Relaxed surfaces of Sc4SeAs3 (P-3m1)

Miller indices refer to the conventional cell with roughly a = 3.8 Å, c = 12.9 Å. A slab's termination, or an adsorbate's site, needn't be the most stable one. Unless it was free, the lattice is the bulk crystal's, which may come from another functional.

A (10-10) slab (9 As, 12 Sc and 3 Se atoms), relaxed in RPBE:
24
Lattice="3.9065 0 0 0 13.0501 0 0 0 26.177" pbc="T T F"
As 1.953 3.268 7.647
Sc 0 1.748 8.726
Sc 0 4.877 8.715
As 1.953 6.571 9.625
Se 1.953 12.98 9.618
Sc 0 7.948 10.872
As 0 3.257 10.977
Sc 0 11.541 10.964
As 1.953 9.778 11.766
Sc 1.953 1.627 12.022
Sc 1.953 4.95 11.973
Se 0 0 13.088
As 0 6.525 13.088
Sc 1.953 8.1 14.204
Sc 1.953 11.423 14.155
As 1.953 3.272 14.411
Sc 0 1.51 15.213
As 0 9.793 15.2
Sc 0 5.103 15.305
Se 1.953 0.07 16.559
As 1.953 6.479 16.552
Sc 0 8.173 17.462
Sc 0 11.302 17.451
As 1.953 9.782 18.53

A (10-10) slab with N added as an adsorbate (18 As, 1 N, 24 Sc and 6 Se atoms), relaxed in RPBE with the first 32 atoms held:
49
Lattice="7.8129 0 0 0 13.0501 0 0 0 26.177" pbc="T T F"
As 1.953 3.268 6.397
As 5.86 3.268 6.397
Sc 0 1.748 7.476
Sc 3.906 1.748 7.476
Sc 0 4.877 7.465
Sc 3.906 4.877 7.465
As 1.953 6.571 8.375
As 5.86 6.571 8.375
Se 1.953 12.98 8.368
Se 5.86 12.98 8.368
Sc 0 7.948 9.622
Sc 3.906 7.948 9.622
As 0 3.257 9.727
As 3.906 3.257 9.727
Sc 0 11.541 9.714
Sc 3.906 11.541 9.714
As 1.953 9.778 10.516
As 5.86 9.778 10.516
Sc 1.953 4.95 10.723
Sc 5.86 4.95 10.723
Sc 1.953 1.627 10.772
Sc 5.86 1.627 10.772
Se 0 0 11.838
Se 3.906 0 11.838
As 0 6.525 11.838
As 3.906 6.525 11.838
Sc 1.953 11.423 12.905
Sc 5.86 11.423 12.905
Sc 1.953 8.1 12.954
Sc 5.86 8.1 12.954
As 1.953 3.272 13.161
As 5.86 3.272 13.161
As 3.912 9.806 13.949
Sc 3.974 1.5 13.964
As 0.001 9.8 13.957
Sc 7.781 1.596 14.133
Sc 3.951 5.137 14.087
Sc 7.796 5.041 14.181
N 0.803 3.27 14.714
Se 1.992 0.001 15.261
Se 5.847 0.039 15.346
As 1.988 6.566 15.278
As 5.846 6.522 15.352
Sc 0.021 8.189 16.222
Sc 3.911 8.194 16.235
Sc 0.016 11.306 16.222
Sc 3.911 11.3 16.237
As 1.959 9.803 17.321
As 5.873 9.8 17.302

A (10-10) slab with N added as an adsorbate (18 As, 1 N, 24 Sc and 6 Se atoms), relaxed in RPBE with the first 32 atoms held:
49
Lattice="7.8129 0 0 0 13.0501 0 0 0 26.177" pbc="T T F"
As 1.953 3.268 6.397
As 5.86 3.268 6.397
Sc 0 1.748 7.476
Sc 3.906 1.748 7.476
Sc 0 4.877 7.465
Sc 3.906 4.877 7.465
As 1.953 6.571 8.375
As 5.86 6.571 8.375
Se 1.953 12.98 8.368
Se 5.86 12.98 8.368
Sc 0 7.948 9.622
Sc 3.906 7.948 9.622
As 0 3.257 9.727
As 3.906 3.257 9.727
Sc 0 11.541 9.714
Sc 3.906 11.541 9.714
As 1.953 9.778 10.516
As 5.86 9.778 10.516
Sc 1.953 4.95 10.723
Sc 5.86 4.95 10.723
Sc 1.953 1.627 10.772
Sc 5.86 1.627 10.772
Se 0 0 11.838
Se 3.906 0 11.838
As 0 6.525 11.838
As 3.906 6.525 11.838
Sc 1.953 11.423 12.905
Sc 5.86 11.423 12.905
Sc 1.953 8.1 12.954
Sc 5.86 8.1 12.954
As 1.953 3.272 13.161
As 5.86 3.272 13.161
Sc 3.906 1.584 13.945
As 0 9.811 13.949
As 3.906 9.826 13.937
Sc 3.906 5.112 14.087
Sc 0 4.887 14.506
Sc 0 1.881 14.649
As 2.006 6.603 15.295
As 5.807 6.603 15.295
Se 2.004 13.048 15.26
Se 5.809 13.048 15.26
N 0 3.401 15.708
Sc 0 8.191 16.23
Sc 3.906 8.208 16.246
Sc 0 11.331 16.228
Sc 3.906 11.333 16.252
As 1.942 9.826 17.298
As 5.871 9.826 17.298
